Relaxed structures: Fdd2 Ba3P4(010) on F-43m GaAs(110)

2 cells of Ba3P4(010) on 4 of GaAs(110), with [10-1] along [1-10]; the film is strained by +2.6% and −4.0% in the plane and +0.6% along its normal. The learned potential PET-MAD placed the film on the substrate, for up to three pairs of terminations. DFT then relaxed up to 6 Å on each side of the interface, with the rest of the substrate held and the rest of the film rigid, and the same atoms of each slab alone.

The interface (48 As, 30 Ba, 48 Ga and 40 P atoms), relaxed in r2SCAN+rVV10:
166
Lattice="-7.9899 0 0 -3.9949 -11.2994 0 0 0 60.48" pbc="T T F"
As -7.998 -10.071 7.367
As -4.003 -10.071 7.367
As -7.998 -4.421 7.367
As -4.003 -4.421 7.367
Ga -9.995 -8.879 8.036
Ga -6 -8.879 8.036
Ga -6 -3.229 8.036
Ga -2.005 -3.229 8.036
Ga -7.991 -11.285 9.52
Ga -3.996 -11.285 9.52
Ga -7.991 -5.635 9.52
Ga -3.996 -5.635 9.52
As -9.99 -7.053 9.62
As -5.995 -7.053 9.62
As -5.995 -1.403 9.62
As -2 -1.403 9.62
As -7.991 -9.912 11.586
As -3.996 -9.912 11.586
Ga -9.988 -8.489 11.618
Ga -5.992 -8.489 11.618
As -7.991 -4.263 11.586
As -3.996 -4.263 11.586
Ga -5.992 -2.839 11.618
Ga -1.998 -2.839 11.618
As -9.987 -7.062 13.599
As -5.992 -7.062 13.599
Ga -7.99 -5.65 13.599
Ga -3.995 -5.65 13.599
As -5.992 -1.412 13.599
As -1.998 -1.412 13.599
Ga -3.995 0 13.599
Ga 0 0 13.599
As -7.99 -9.887 15.597
As -3.995 -9.887 15.597
Ga -9.987 -8.475 15.597
Ga -5.992 -8.475 15.597
As -7.99 -4.237 15.597
As -3.995 -4.237 15.597
Ga -5.992 -2.825 15.597
Ga -1.998 -2.825 15.597
As -9.987 -7.062 17.594
As -5.992 -7.062 17.594
Ga -7.99 -5.65 17.594
Ga -3.995 -5.65 17.594
As -5.992 -1.412 17.594
As -1.998 -1.412 17.594
Ga -3.995 0 17.594
Ga 0 0 17.594
As -7.99 -9.887 19.592
As -3.995 -9.887 19.592
Ga -9.987 -8.475 19.592
Ga -5.992 -8.475 19.592
As -7.99 -4.237 19.592
As -3.995 -4.237 19.592
Ga -5.992 -2.825 19.592
Ga -1.998 -2.825 19.592
As -9.987 -7.062 21.589
As -5.992 -7.062 21.589
Ga -7.99 -5.65 21.589
Ga -3.995 -5.65 21.589
As -5.992 -1.412 21.589
As -1.998 -1.412 21.589
Ga -3.995 0 21.589
Ga 0 0 21.589
As -7.99 -9.887 23.587
As -3.995 -9.887 23.587
Ga -9.987 -8.475 23.587
Ga -5.992 -8.475 23.587
As -7.99 -4.237 23.587
As -3.995 -4.237 23.587
Ga -5.992 -2.825 23.587
Ga -1.998 -2.825 23.587
As -9.954 -7.043 25.542
Ga -8.002 -11.293 25.612
As -5.977 -7.076 25.613
Ga -7.95 -5.633 25.607
Ga -3.986 -5.647 25.586
As -6.019 -1.403 25.596
As -2.032 -1.432 25.569
Ga -0.047 -0.024 25.55
As -4.038 -9.836 27.504
Ga -9.984 -8.529 27.461
As -7.98 -4.269 27.645
As -4.02 -4.143 27.58
Ga -6.033 -2.76 27.646
Ga -1.919 -2.813 27.575
As -7.972 -9.924 27.66
Ga -6.077 -8.404 27.692
Ga -4.276 -5.996 29.09
Ga -7.781 -0.242 29.156
As -10.25 -7.197 29.411
Ga -8.291 -5.716 29.639
As -1.72 -1.544 29.627
As -5.793 -1.445 29.736
Ga -3.674 -0.037 29.685
As -6.232 -7.142 29.829
P -9.089 -4.994 31.799
Ba -3.591 -2.829 31.829
P -7.446 -10.697 32.006
Ba -9.424 -8.3 32.152
Ba -7.5 -2.432 32.539
Ba -5.683 -8.225 33.047
P -1.789 -0.209 33.204
P -11.626 -10.599 33.254
P -7.695 -5.73 33.312
P -5.591 -4.945 33.333
P -5.094 -3.201 34.628
P -11.144 -8.954 34.705
Ba -2.722 -5.419 34.839
Ba -8.784 -11.241 34.882
Ba -4.785 -11.218 36.322
Ba -6.758 -5.475 36.363
P -7.123 -8.934 36.498
P -9.117 -3.265 36.56
P -7.69 -10.623 37.861
Ba -9.793 -8.226 37.927
P -9.688 -4.973 37.861
Ba -3.8 -2.576 37.927
P -3.868 -5.797 37.981
P -5.865 -0.148 37.981
P -11.404 -10.583 39.294
P -5.412 -4.933 39.294
Ba -5.703 -8.229 39.392
Ba -7.7 -2.579 39.392
Ba -8.705 -11.052 41.012
Ba -2.712 -5.402 41.012
P -8.407 -7.752 41.104
P -2.415 -2.102 41.104
P -6.864 -8.617 42.419
P -8.862 -2.968 42.419
Ba -4.802 -11.048 42.476
P -4.697 -7.794 42.543
Ba -6.8 -5.398 42.476
P -6.694 -2.144 42.543
P -4.135 -6.112 43.886
P -6.133 -0.462 43.886
Ba -9.797 -8.364 43.999
Ba -3.805 -2.714 43.999
Ba -5.804 -8.371 45.564
Ba -7.801 -2.721 45.564
P -8.125 -6.115 45.684
P -2.133 -0.465 45.684
P -8.689 -7.798 47.023
P -2.697 -2.148 47.023
Ba -8.794 -11.051 47.089
P -10.859 -8.622 47.143
Ba -2.802 -5.401 47.089
P -4.866 -2.973 47.143
P -4.401 -7.754 48.469
P -6.399 -2.105 48.469
Ba -4.72 -11.059 48.59
Ba -6.718 -5.409 48.59
Ba -9.622 -8.265 50.147
Ba -3.63 -2.616 50.147
P -7.394 -10.632 50.379
P -9.391 -4.982 50.379
Ba -5.674 -8.211 51.492
Ba -7.671 -2.561 51.492
P -11.65 -10.605 51.686
P -5.658 -4.956 51.686
P -7.827 -5.794 51.773
P -1.835 -0.145 51.773
P -11.012 -8.954 53.021
P -5.02 -3.304 53.021
Ba -2.846 -5.713 53.141
Ba -4.844 -0.063 53.141

The strained slab of Fdd2 Ba3P4(010) alone (30 Ba and 40 P atoms), relaxed in r2SCAN+rVV10:
70
Lattice="-7.9899 0 0 -3.9949 -11.2994 0 0 0 34.56" pbc="T T F"
Ba -9.636 -8.33 6.593
Ba -3.643 -2.68 6.593
P -7.474 -10.66 6.747
P -9.471 -5.01 6.747
P -11.684 -10.651 7.951
P -7.863 -5.83 8.003
P -5.691 -5.001 7.951
P -1.871 -0.18 8.003
Ba -5.955 -8.344 8.281
Ba -7.952 -2.694 8.281
P -11.082 -8.972 9.365
P -5.09 -3.322 9.365
Ba -8.803 -11.249 9.616
Ba -2.811 -5.599 9.616
Ba -4.765 -11.146 11.126
Ba -6.763 -5.496 11.126
P -7.135 -8.933 11.31
P -9.133 -3.283 11.31
P -7.697 -10.624 12.646
P -9.694 -4.974 12.646
Ba -9.799 -8.227 12.713
Ba -3.807 -2.577 12.713
P -3.874 -5.798 12.767
P -5.871 -0.149 12.767
P -11.41 -10.584 14.079
P -5.418 -4.934 14.079
Ba -5.709 -8.23 14.178
Ba -7.707 -2.58 14.178
Ba -8.711 -11.052 15.797
Ba -2.718 -5.403 15.797
P -8.413 -7.753 15.889
P -2.421 -2.103 15.889
P -6.87 -8.618 17.205
P -8.868 -2.969 17.205
Ba -4.809 -11.049 17.261
P -4.703 -7.795 17.329
Ba -6.806 -5.399 17.261
P -6.7 -2.145 17.329
P -4.142 -6.113 18.672
P -6.139 -0.463 18.672
Ba -9.803 -8.365 18.784
Ba -3.811 -2.715 18.784
Ba -5.81 -8.371 20.35
Ba -7.807 -2.722 20.35
P -8.132 -6.115 20.469
P -2.139 -0.466 20.469
P -8.695 -7.799 21.808
P -2.703 -2.149 21.808
Ba -8.8 -11.052 21.875
P -10.865 -8.623 21.929
Ba -2.808 -5.402 21.875
P -4.873 -2.974 21.929
P -4.407 -7.755 23.254
P -6.405 -2.106 23.254
Ba -4.727 -11.059 23.376
Ba -6.724 -5.41 23.376
Ba -9.628 -8.266 24.933
Ba -3.636 -2.616 24.933
P -7.4 -10.633 25.165
P -9.398 -4.983 25.165
Ba -5.68 -8.212 26.278
Ba -7.678 -2.562 26.278
P -11.657 -10.606 26.471
P -5.664 -4.957 26.471
P -7.833 -5.795 26.559
P -1.841 -0.146 26.559
P -11.019 -8.954 27.807
P -5.026 -3.305 27.807
Ba -2.852 -5.713 27.926
Ba -4.85 -0.064 27.926
